Relaxed point defects in TmNi2P2 (I4/mmm)

Each is one defect in a periodic cell, named by the atoms that it adds and removes. Nearby atoms may have rearranged, and its site needn't be the most stable one. Unless it was free, the lattice is the bulk crystal's, which may come from another functional.

One interstitial H atom (HNi4P4Tm2), relaxed in r2SCAN with the lattice free:
11
Lattice="1.941 -1.9745 -4.563 0.0001 -0.0001 -9.1261 3.8656 3.9323 0" pbc="T T T"
Tm 3.789 -0.08 -9.151
Tm 3.854 3.855 -9.151
P 1.891 1.783 -7.969
P 5.752 1.993 -7.969
Ni 3.822 1.888 -6.862
Ni 1.889 -0.078 -6.799
P 3.807 3.868 -5.7
H 3.822 1.888 -3.867
Ni 1.889 -0.078 -2.321
Ni 3.822 1.888 -2.333
P 1.895 1.882 -1.137
